Relaxed crystal structures

AgAlO2 (P63/mmc), relaxed in r2SCAN+rVV10:
{"group": "P6_3/mmc", "cell": {"a": 2.87, "c": 12.233}, "sites": [["Ag", "2c", "1/3", "2/3", 0.25], ["Al", "2a", 0, 0, 0], ["O", "4f", "1/3", "2/3", 0.078]]}

CuAlO2 (P63/mmc), relaxed in r2SCAN+rVV10:
{"group": "P6_3/mmc", "cell": {"a": 2.836, "c": 11.281}, "sites": [["Cu", "2c", "1/3", "2/3", 0.25], ["Al", "2a", 0, 0, 0], ["O", "4f", "1/3", "2/3", 0.0854]]}

NaAlO2 (Pna21), relaxed in r2SCAN+rVV10:
{"group": "Pna2_1", "cell": {"a": 5.362, "b": 7.004, "c": 5.178}, "sites": [["Na", "4a", 0.0654, 0.1227, 0], ["Al", "4a", 0.0625, 0.6258, 0.0173], ["O", "4a", 0.0338, 0.5793, 0.3502], ["O", "4a", 0.1214, 0.1722, 0.4446]]}
